Relaxed surfaces of Sc3GaO6 (R-3)

Miller indices refer to the conventional cell with roughly a = 8.7 Å, c = 10.4 Å. A slab's termination, or an adsorbate's site, needn't be the most stable one. Unless it was free, the lattice is the bulk crystal's, which may come from another functional.

A (21-31) slab with OH added as an adsorbate (12 Ga, 1 H, 73 O and 36 Sc atoms, net moment 1 μB), relaxed in r2SCAN with the first 73 atoms held:
122
Lattice="12.211 0 0 -0.5912 13.462 0 0 0 23.194" pbc="T T F"
O 5.966 11.196 6.349
Ga 11.435 13.079 6.428
O -0.318 11.372 6.505
O 3.278 12.919 6.606
O 9.687 12.988 6.704
O 2.919 9.713 6.836
O 9.061 9.586 6.857
O 4.8 4.244 7.006
O 10.905 4.248 7.033
O 0.731 0.99 7.085
O 8.347 5.841 7.053
O 2.251 5.889 7.071
O 5.162 7.344 7.133
O 11.263 7.333 7.152
Sc 4.245 11.31 7.218
Sc 0.148 5.645 7.325
Sc 6.223 5.623 7.32
Sc 3.161 7.752 7.427
Sc 7.146 10.202 7.439
Sc 9.254 7.649 7.472
Sc 1.111 10.273 7.569
Ga 3.033 4.21 7.682
Ga 9.107 4.176 7.689
Sc 10.085 11.043 7.727
Sc 2.699 0.323 7.752
Sc 8.695 0.318 7.811
O 6.765 0.784 7.914
Sc 5.629 2.463 7.913
Sc 11.743 2.553 7.886
O 3.486 2.225 8.004
O 9.579 2.196 7.958
O 1.084 3.835 8.195
O 7.18 3.823 8.196
O 1.432 8.388 8.529
O 8.15 11.674 8.459
O 7.52 8.321 8.574
O 5.378 9.903 8.59
O 1.672 11.796 8.632
O 11.466 9.891 8.71
Ga 5.665 8.01 8.918
Ga 11.788 8.01 8.925
O -0.088 6.079 9.306
O 6.006 6.073 9.311
O 3.826 7.595 9.428
O 4.321 12.275 9.436
O 9.924 7.609 9.465
O 3.292 4.384 9.569
O 9.42 4.369 9.569
O 10.508 12.193 9.713
O 11.61 1.935 9.808
Sc 6.404 0.15 9.931
O 8.627 0.441 9.884
O 2.424 0.507 9.92
O 5.42 2.059 9.879
Sc 3.336 2.309 10.183
Sc 9.49 2.289 10.176
Sc 1.235 4.734 10.168
Sc 7.336 4.719 10.154
Sc 0.401 0.01 10.286
Ga 2.462 12.033 10.347
Ga 8.567 12.033 10.347
Sc 5.113 10.593 10.408
Sc 4.279 5.87 10.526
Sc 10.389 5.884 10.54
Sc 2.178 8.294 10.511
Sc 8.235 8.315 10.518
O 0.095 8.544 10.815
O 3.091 10.097 10.774
O 9.098 10.163 10.81
Sc 11.322 10.453 10.763
O 6.116 8.668 10.886
O 6.626 11.872 10.981
O 0.602 11.791 11.258
O 2.218 6.237 11.137
O 8.321 6.225 11.118
O 7.796 2.983 11.231
O 1.691 3.019 11.264
O 5.598 4.529 11.391
O 11.72 4.533 11.384
Ga 5.926 2.585 11.779
Ga 12.063 2.615 11.779
O 6.215 0.688 12.001
O 0.157 0.725 12.102
O 10.214 2.267 12.124
O 3.066 12.334 12.14
O 4.076 2.207 12.17
O 9.027 12.411 12.208
O 4.415 6.803 12.534
O 10.551 6.776 12.5
O 2.024 8.45 12.716
O 8.17 8.406 12.731
Sc -0.129 8.129 12.767
O 11.001 9.831 12.801
O 4.88 9.994 12.841
Sc 2.924 10.26 12.801
Sc 5.983 8.142 12.875
Sc 9.032 10.285 12.88
Ga 2.511 6.399 13.025
Ga 8.61 6.423 12.998
Sc 7.025 12.953 12.977
Sc 4.445 0.321 13.209
Sc 10.549 0.411 13.244
Sc 8.463 2.943 13.224
Sc 2.377 2.893 13.268
Sc 5.389 4.986 13.372
Sc 11.507 4.99 13.379
Sc 0.687 12.933 13.414
O 6.459 3.266 13.544
O 0.361 3.276 13.56
O 3.278 4.722 13.638
O 9.388 4.752 13.631
O 0.737 6.376 13.682
O 6.835 6.352 13.653
O 8.656 1.001 13.825
O 2.616 0.961 13.915
O 7.519 11.126 13.939
O 1.959 11.438 14.139
O 5.241 12.561 14.174
Ga 5.759 10.808 14.281
O 11.238 12.927 14.335
O 5.738 9.071 14.998
H 6.366 8.873 15.698

A (21-31) slab with OH added as an adsorbate (12 Ga, 1 H, 73 O and 36 Sc atoms, net moment 1 μB), relaxed in r2SCAN with the first 73 atoms held:
122
Lattice="12.211 0 0 -0.5912 13.462 0 0 0 23.194" pbc="T T F"
O 5.966 11.196 6.349
Ga 11.435 13.079 6.428
O -0.318 11.372 6.505
O 3.278 12.919 6.606
O 9.687 12.988 6.704
O 2.919 9.713 6.836
O 9.061 9.586 6.857
O 4.8 4.244 7.006
O 10.905 4.248 7.033
O 0.731 0.99 7.085
O 8.347 5.841 7.053
O 2.251 5.889 7.071
O 5.162 7.344 7.133
O 11.263 7.333 7.152
Sc 4.245 11.31 7.218
Sc 0.148 5.645 7.325
Sc 6.223 5.623 7.32
Sc 3.161 7.752 7.427
Sc 7.146 10.202 7.439
Sc 9.254 7.649 7.472
Sc 1.111 10.273 7.569
Ga 3.033 4.21 7.682
Ga 9.107 4.176 7.689
Sc 10.085 11.043 7.727
Sc 2.699 0.323 7.752
Sc 8.695 0.318 7.811
O 6.765 0.784 7.914
Sc 5.629 2.463 7.913
Sc 11.743 2.553 7.886
O 3.486 2.225 8.004
O 9.579 2.196 7.958
O 1.084 3.835 8.195
O 7.18 3.823 8.196
O 1.432 8.388 8.529
O 8.15 11.674 8.459
O 7.52 8.321 8.574
O 5.378 9.903 8.59
O 1.672 11.796 8.632
O 11.466 9.891 8.71
Ga 5.665 8.01 8.918
Ga 11.788 8.01 8.925
O -0.088 6.079 9.306
O 6.006 6.073 9.311
O 3.826 7.595 9.428
O 4.321 12.275 9.436
O 9.924 7.609 9.465
O 3.292 4.384 9.569
O 9.42 4.369 9.569
O 10.508 12.193 9.713
O 11.61 1.935 9.808
Sc 6.404 0.15 9.931
O 8.627 0.441 9.884
O 2.424 0.507 9.92
O 5.42 2.059 9.879
Sc 3.336 2.309 10.183
Sc 9.49 2.289 10.176
Sc 1.235 4.734 10.168
Sc 7.336 4.719 10.154
Sc 0.401 0.01 10.286
Ga 2.462 12.033 10.347
Ga 8.567 12.033 10.347
Sc 5.113 10.593 10.408
Sc 4.279 5.87 10.526
Sc 10.389 5.884 10.54
Sc 2.178 8.294 10.511
Sc 8.235 8.315 10.518
O 0.095 8.544 10.815
O 3.091 10.097 10.774
O 9.098 10.163 10.81
Sc 11.322 10.453 10.763
O 6.116 8.668 10.886
O 6.626 11.872 10.981
O 0.602 11.791 11.258
O 2.215 6.237 11.131
O 8.313 6.227 11.117
O 7.797 2.984 11.228
O 1.686 3.013 11.261
O 5.602 4.529 11.388
O 11.716 4.53 11.382
Ga 5.928 2.584 11.771
Ga 12.057 2.609 11.781
O 6.214 0.689 11.974
O 0.138 0.716 12.099
O 10.207 2.261 12.125
O 3.143 12.267 12.129
O 4.076 2.217 12.166
O 9.006 12.382 12.221
O 4.42 6.791 12.505
O 10.547 6.774 12.497
O 2.032 8.436 12.715
O 8.162 8.392 12.719
Sc -0.138 8.133 12.769
Sc 5.998 8.106 12.811
O 10.981 9.825 12.799
Sc 2.99 10.205 12.874
Sc 9.001 10.288 12.898
Ga 2.501 6.396 13.02
Ga 8.608 6.415 13.002
Sc 6.983 12.916 12.983
Sc 4.442 0.324 13.188
Sc 10.523 0.398 13.24
Sc 8.456 2.928 13.225
Sc 2.37 2.887 13.263
Sc 5.382 4.977 13.37
Sc 11.502 4.988 13.379
O 4.883 9.754 13.355
Sc 0.657 12.917 13.412
O 6.454 3.263 13.54
O 0.357 3.273 13.557
O 3.273 4.726 13.63
O 9.381 4.747 13.625
O 0.728 6.374 13.675
O 6.824 6.357 13.656
O 8.634 0.985 13.815
O 2.595 0.945 13.876
O 7.427 11.058 13.929
O 1.95 11.422 14.077
O 5.238 12.648 14.147
O 11.211 12.921 14.337
Ga 5.715 10.921 14.613
O 5.355 10.14 16.181
H 5.617 10.655 16.946

A (21-31) slab (12 Ga, 72 O and 36 Sc atoms), relaxed in r2SCAN with the first 73 atoms held:
120
Lattice="12.211 0 0 -0.5912 13.462 0 0 0 23.194" pbc="T T F"
O 5.966 11.196 6.349
Ga 11.435 13.079 6.428
O -0.318 11.372 6.505
O 3.278 12.919 6.606
O 9.687 12.988 6.704
O 2.919 9.713 6.836
O 9.061 9.586 6.857
O 4.8 4.244 7.006
O 10.905 4.248 7.033
O 0.731 0.99 7.085
O 8.347 5.841 7.053
O 2.251 5.889 7.071
O 5.162 7.344 7.133
O 11.263 7.333 7.152
Sc 4.245 11.31 7.218
Sc 0.148 5.645 7.325
Sc 6.223 5.623 7.32
Sc 3.161 7.752 7.427
Sc 7.146 10.202 7.439
Sc 9.254 7.649 7.472
Sc 1.111 10.273 7.569
Ga 3.033 4.21 7.682
Ga 9.107 4.176 7.689
Sc 10.085 11.043 7.727
Sc 2.699 0.323 7.752
Sc 8.695 0.318 7.811
O 6.765 0.784 7.914
Sc 5.629 2.463 7.913
Sc 11.743 2.553 7.886
O 3.486 2.225 8.004
O 9.579 2.196 7.958
O 1.084 3.835 8.195
O 7.18 3.823 8.196
O 1.432 8.388 8.529
O 8.15 11.674 8.459
O 7.52 8.321 8.574
O 5.378 9.903 8.59
O 1.672 11.796 8.632
O 11.466 9.891 8.71
Ga 5.665 8.01 8.918
Ga 11.788 8.01 8.925
O -0.088 6.079 9.306
O 6.006 6.073 9.311
O 3.826 7.595 9.428
O 4.321 12.275 9.436
O 9.924 7.609 9.465
O 3.292 4.384 9.569
O 9.42 4.369 9.569
O 10.508 12.193 9.713
O 11.61 1.935 9.808
Sc 6.404 0.15 9.931
O 8.627 0.441 9.884
O 2.424 0.507 9.92
O 5.42 2.059 9.879
Sc 3.336 2.309 10.183
Sc 9.49 2.289 10.176
Sc 1.235 4.734 10.168
Sc 7.336 4.719 10.154
Sc 0.401 0.01 10.286
Ga 2.462 12.033 10.347
Ga 8.567 12.033 10.347
Sc 5.113 10.593 10.408
Sc 4.279 5.87 10.526
Sc 10.389 5.884 10.54
Sc 2.178 8.294 10.511
Sc 8.235 8.315 10.518
O 0.095 8.544 10.815
O 3.091 10.097 10.774
O 9.098 10.163 10.81
Sc 11.322 10.453 10.763
O 6.116 8.668 10.886
O 6.626 11.872 10.981
O 0.602 11.791 11.258
O 2.223 6.219 11.125
O 8.305 6.235 11.125
O 7.801 2.995 11.229
O 1.688 3.009 11.266
O 5.602 4.525 11.388
O 11.719 4.53 11.383
Ga 5.938 2.594 11.77
Ga 12.06 2.593 11.777
O 6.26 0.713 11.984
O 0.136 0.7 12.103
O 10.205 2.283 12.12
O 3.25 12.272 12.063
O 4.082 2.216 12.165
O 8.985 12.392 12.236
O 4.431 6.771 12.499
O 10.545 6.781 12.498
O 2.028 8.38 12.69
O 8.146 8.408 12.736
Sc -0.115 8.141 12.781
Sc 5.982 8.052 12.809
O 10.96 9.82 12.78
Sc 2.813 10.283 12.942
Sc 9.03 10.286 12.882
Ga 2.481 6.394 13.011
Ga 8.619 6.427 13.005
Sc 7.05 13.022 12.968
Sc 4.403 0.332 13.126
Sc 8.471 2.955 13.222
Sc 10.579 0.402 13.255
Sc 2.355 2.854 13.268
Sc 5.367 4.96 13.37
Sc 11.503 4.98 13.374
O 6.463 3.271 13.543
Sc 0.679 12.761 13.482
O 0.353 3.26 13.56
O 3.264 4.716 13.624
O 9.377 4.762 13.641
O 4.782 9.615 13.608
O 0.714 6.36 13.686
O 6.82 6.357 13.661
O 8.664 1.018 13.838
O 2.597 0.895 13.861
O 7.446 11.077 13.99
O 1.646 11.152 14.09
O 5.242 12.695 14.191
Ga 5.698 10.988 14.267
O 11.17 12.88 14.352

A (21-31) slab (12 Ga, 72 O and 36 Sc atoms), relaxed in HSE06+D4 with the first 73 atoms held:
120
Lattice="12.211 0 0 -0.5912 13.462 0 0 0 23.194" pbc="T T F"
O 5.966 11.196 6.349
Ga 11.435 13.079 6.428
O -0.318 11.372 6.505
O 3.278 12.919 6.606
O 9.687 12.988 6.704
O 2.919 9.713 6.836
O 9.061 9.586 6.857
O 4.8 4.244 7.006
O 10.905 4.248 7.033
O 0.731 0.99 7.085
O 8.347 5.841 7.053
O 2.251 5.889 7.071
O 5.162 7.344 7.133
O 11.263 7.333 7.152
Sc 4.245 11.31 7.218
Sc 0.148 5.645 7.325
Sc 6.223 5.623 7.32
Sc 3.161 7.752 7.427
Sc 7.146 10.202 7.439
Sc 9.254 7.649 7.472
Sc 1.111 10.273 7.569
Ga 3.033 4.21 7.682
Ga 9.107 4.176 7.689
Sc 10.085 11.043 7.727
Sc 2.699 0.323 7.752
Sc 8.695 0.318 7.811
O 6.765 0.784 7.914
Sc 5.629 2.463 7.913
Sc 11.743 2.553 7.886
O 3.486 2.225 8.004
O 9.579 2.196 7.958
O 1.084 3.835 8.195
O 7.18 3.823 8.196
O 1.432 8.388 8.529
O 8.15 11.674 8.459
O 7.52 8.321 8.574
O 5.378 9.903 8.59
O 1.672 11.796 8.632
O 11.466 9.891 8.71
Ga 5.665 8.01 8.918
Ga 11.788 8.01 8.925
O -0.088 6.079 9.306
O 6.006 6.073 9.311
O 3.826 7.595 9.428
O 4.321 12.275 9.436
O 9.924 7.609 9.465
O 3.292 4.384 9.569
O 9.42 4.369 9.569
O 10.508 12.193 9.713
O 11.61 1.935 9.808
Sc 6.404 0.15 9.931
O 8.627 0.441 9.884
O 2.424 0.507 9.92
O 5.42 2.059 9.879
Sc 3.336 2.309 10.183
Sc 9.49 2.289 10.176
Sc 1.235 4.734 10.168
Sc 7.336 4.719 10.154
Sc 0.401 0.01 10.286
Ga 2.462 12.033 10.347
Ga 8.567 12.033 10.347
Sc 5.113 10.593 10.408
Sc 4.279 5.87 10.526
Sc 10.389 5.884 10.54
Sc 2.178 8.294 10.511
Sc 8.235 8.315 10.518
O 0.095 8.544 10.815
O 3.091 10.097 10.774
O 9.098 10.163 10.81
Sc 11.322 10.453 10.763
O 6.116 8.668 10.886
O 6.626 11.872 10.981
O 0.602 11.791 11.258
O 2.226 6.221 11.104
O 8.308 6.236 11.104
O 1.69 3.009 11.246
O 7.806 2.997 11.211
O 5.604 4.525 11.367
O 11.72 4.529 11.361
Ga 5.939 2.594 11.744
Ga 12.06 2.593 11.75
O 6.26 0.715 11.962
O 3.269 12.26 12.045
O 0.131 0.703 12.085
O 4.083 2.215 12.145
O 10.207 2.285 12.102
O 8.984 12.391 12.222
O 4.434 6.761 12.478
O 10.547 6.773 12.477
O 2.024 8.378 12.669
O 8.143 8.404 12.713
Sc 5.98 8.041 12.783
Sc -0.12 8.134 12.758
O 10.951 9.808 12.758
Sc 2.804 10.28 12.913
Sc 9.027 10.282 12.859
Sc 7.053 13.025 12.933
Ga 2.476 6.384 12.982
Ga 8.614 6.418 12.975
Sc 4.405 0.33 13.085
Sc 10.577 0.404 13.222
Sc 2.353 2.847 13.231
Sc 8.471 2.952 13.188
Sc 5.368 4.955 13.334
Sc 11.504 4.976 13.338
O 0.36 3.267 13.526
O 6.467 3.276 13.508
Sc 0.672 12.758 13.455
O 3.267 4.707 13.579
O 9.382 4.755 13.597
O 0.709 6.356 13.647
O 6.817 6.35 13.623
O 4.781 9.617 13.555
O 2.598 0.888 13.808
O 8.666 1.021 13.791
O 7.44 11.074 13.943
O 1.645 11.157 14.051
O 5.245 12.696 14.141
Ga 5.693 10.991 14.2
O 11.164 12.883 14.31

A (21-31) slab with OH added as an adsorbate (12 Ga, 1 H, 73 O and 36 Sc atoms, net moment 1 μB), relaxed in HSE06+D4 with the first 73 atoms held:
122
Lattice="12.211 0 0 -0.5912 13.462 0 0 0 23.194" pbc="T T F"
O 5.966 11.196 6.349
Ga 11.435 13.079 6.428
O -0.318 11.372 6.505
O 3.278 12.919 6.606
O 9.687 12.988 6.704
O 2.919 9.713 6.836
O 9.061 9.586 6.857
O 4.8 4.244 7.006
O 10.905 4.248 7.033
O 0.731 0.99 7.085
O 8.347 5.841 7.053
O 2.251 5.889 7.071
O 5.162 7.344 7.133
O 11.263 7.333 7.152
Sc 4.245 11.31 7.218
Sc 0.148 5.645 7.325
Sc 6.223 5.623 7.32
Sc 3.161 7.752 7.427
Sc 7.146 10.202 7.439
Sc 9.254 7.649 7.472
Sc 1.111 10.273 7.569
Ga 3.033 4.21 7.682
Ga 9.107 4.176 7.689
Sc 10.085 11.043 7.727
Sc 2.699 0.323 7.752
Sc 8.695 0.318 7.811
O 6.765 0.784 7.914
Sc 5.629 2.463 7.913
Sc 11.743 2.553 7.886
O 3.486 2.225 8.004
O 9.579 2.196 7.958
O 1.084 3.835 8.195
O 7.18 3.823 8.196
O 1.432 8.388 8.529
O 8.15 11.674 8.459
O 7.52 8.321 8.574
O 5.378 9.903 8.59
O 1.672 11.796 8.632
O 11.466 9.891 8.71
Ga 5.665 8.01 8.918
Ga 11.788 8.01 8.925
O -0.088 6.079 9.306
O 6.006 6.073 9.311
O 3.826 7.595 9.428
O 4.321 12.275 9.436
O 9.924 7.609 9.465
O 3.292 4.384 9.569
O 9.42 4.369 9.569
O 10.508 12.193 9.713
O 11.61 1.935 9.808
Sc 6.404 0.15 9.931
O 8.627 0.441 9.884
O 2.424 0.507 9.92
O 5.42 2.059 9.879
Sc 3.336 2.309 10.183
Sc 9.49 2.289 10.176
Sc 1.235 4.734 10.168
Sc 7.336 4.719 10.154
Sc 0.401 0.01 10.286
Ga 2.462 12.033 10.347
Ga 8.567 12.033 10.347
Sc 5.113 10.593 10.408
Sc 4.279 5.87 10.526
Sc 10.389 5.884 10.54
Sc 2.178 8.294 10.511
Sc 8.235 8.315 10.518
O 0.095 8.544 10.815
O 3.091 10.097 10.774
O 9.098 10.163 10.81
Sc 11.322 10.453 10.763
O 6.116 8.668 10.886
O 6.626 11.872 10.981
O 0.602 11.791 11.258
O 2.219 6.239 11.11
O 8.316 6.229 11.096
O 1.688 3.014 11.242
O 7.801 2.986 11.209
O 5.603 4.529 11.367
O 11.718 4.529 11.361
Ga 5.929 2.584 11.746
Ga 12.056 2.61 11.754
O 6.212 0.69 11.95
O 0.134 0.719 12.08
O 4.075 2.215 12.144
O 10.209 2.263 12.106
O 3.125 12.255 12.131
O 9.005 12.378 12.208
O 4.421 6.783 12.485
O 10.552 6.766 12.476
Sc -0.142 8.128 12.746
O 2.028 8.441 12.689
O 8.158 8.388 12.697
Sc 5.994 8.1 12.787
O 10.972 9.814 12.775
Sc 2.977 10.209 12.844
Sc 8.996 10.286 12.872
Sc 6.981 12.915 12.95
Ga 2.498 6.386 12.989
Ga 8.602 6.407 12.972
Sc 4.44 0.321 13.135
Sc 10.518 0.401 13.205
Sc 2.369 2.881 13.229
Sc 8.454 2.924 13.191
Sc 5.383 4.972 13.335
Sc 11.503 4.985 13.342
O 4.87 9.756 13.293
Sc 0.646 12.931 13.391
O 0.365 3.281 13.521
O 6.458 3.269 13.504
O 3.277 4.716 13.583
O 9.384 4.741 13.58
O 0.726 6.372 13.634
O 6.817 6.354 13.616
O 2.597 0.938 13.831
O 8.632 0.986 13.766
O 7.417 11.055 13.879
O 1.897 11.384 14.09
O 5.232 12.645 14.096
O 11.203 12.94 14.3
Ga 5.704 10.919 14.548
O 5.361 10.122 16.112
H 5.611 10.634 16.88

A (21-31) slab with OH added as an adsorbate (12 Ga, 1 H, 73 O and 36 Sc atoms, net moment 1 μB), relaxed in HSE06+D4 with the first 73 atoms held:
122
Lattice="12.211 0 0 -0.5912 13.462 0 0 0 23.194" pbc="T T F"
O 5.966 11.196 6.349
Ga 11.435 13.079 6.428
O -0.318 11.372 6.505
O 3.278 12.919 6.606
O 9.687 12.988 6.704
O 2.919 9.713 6.836
O 9.061 9.586 6.857
O 4.8 4.244 7.006
O 10.905 4.248 7.033
O 0.731 0.99 7.085
O 8.347 5.841 7.053
O 2.251 5.889 7.071
O 5.162 7.344 7.133
O 11.263 7.333 7.152
Sc 4.245 11.31 7.218
Sc 0.148 5.645 7.325
Sc 6.223 5.623 7.32
Sc 3.161 7.752 7.427
Sc 7.146 10.202 7.439
Sc 9.254 7.649 7.472
Sc 1.111 10.273 7.569
Ga 3.033 4.21 7.682
Ga 9.107 4.176 7.689
Sc 10.085 11.043 7.727
Sc 2.699 0.323 7.752
Sc 8.695 0.318 7.811
O 6.765 0.784 7.914
Sc 5.629 2.463 7.913
Sc 11.743 2.553 7.886
O 3.486 2.225 8.004
O 9.579 2.196 7.958
O 1.084 3.835 8.195
O 7.18 3.823 8.196
O 1.432 8.388 8.529
O 8.15 11.674 8.459
O 7.52 8.321 8.574
O 5.378 9.903 8.59
O 1.672 11.796 8.632
O 11.466 9.891 8.71
Ga 5.665 8.01 8.918
Ga 11.788 8.01 8.925
O -0.088 6.079 9.306
O 6.006 6.073 9.311
O 3.826 7.595 9.428
O 4.321 12.275 9.436
O 9.924 7.609 9.465
O 3.292 4.384 9.569
O 9.42 4.369 9.569
O 10.508 12.193 9.713
O 11.61 1.935 9.808
Sc 6.404 0.15 9.931
O 8.627 0.441 9.884
O 2.424 0.507 9.92
O 5.42 2.059 9.879
Sc 3.336 2.309 10.183
Sc 9.49 2.289 10.176
Sc 1.235 4.734 10.168
Sc 7.336 4.719 10.154
Sc 0.401 0.01 10.286
Ga 2.462 12.033 10.347
Ga 8.567 12.033 10.347
Sc 5.113 10.593 10.408
Sc 4.279 5.87 10.526
Sc 10.389 5.884 10.54
Sc 2.178 8.294 10.511
Sc 8.235 8.315 10.518
O 0.095 8.544 10.815
O 3.091 10.097 10.774
O 9.098 10.163 10.81
Sc 11.322 10.453 10.763
O 6.116 8.668 10.886
O 6.626 11.872 10.981
O 0.602 11.791 11.258
O 2.221 6.238 11.117
O 8.325 6.227 11.097
O 1.693 3.019 11.245
O 7.8 2.985 11.212
O 5.6 4.529 11.37
O 11.721 4.531 11.363
Ga 5.928 2.584 11.752
Ga 12.062 2.616 11.751
O 6.214 0.687 11.977
O 0.155 0.729 12.083
O 4.077 2.203 12.149
O 10.216 2.268 12.105
O 3.052 12.32 12.14
O 9.027 12.407 12.194
O 4.414 6.793 12.514
O 10.559 6.768 12.479
Sc -0.13 8.124 12.744
O 8.17 8.401 12.709
O 2.019 8.457 12.69
Sc 5.979 8.133 12.848
O 10.993 9.82 12.778
O 4.867 9.984 12.808
Sc 2.918 10.26 12.774
Sc 9.03 10.281 12.857
Sc 7.026 12.953 12.945
Ga 2.509 6.382 12.995
Ga 8.606 6.417 12.968
Sc 4.445 0.317 13.158
Sc 10.548 0.411 13.211
Sc 2.375 2.884 13.234
Sc 8.463 2.939 13.191
Sc 5.39 4.98 13.336
Sc 11.51 4.988 13.342
Sc 0.678 12.938 13.379
O 0.369 3.283 13.525
O 6.464 3.271 13.509
O 3.283 4.708 13.593
O 9.392 4.747 13.587
O 6.829 6.348 13.608
O 0.738 6.374 13.643
O 8.654 1.002 13.777
O 2.616 0.95 13.866
O 7.512 11.124 13.892
O 1.914 11.4 14.146
O 5.237 12.558 14.124
Ga 5.756 10.808 14.225
O 11.233 12.933 14.29
O 5.731 9.08 14.96
H 6.349 8.883 15.664
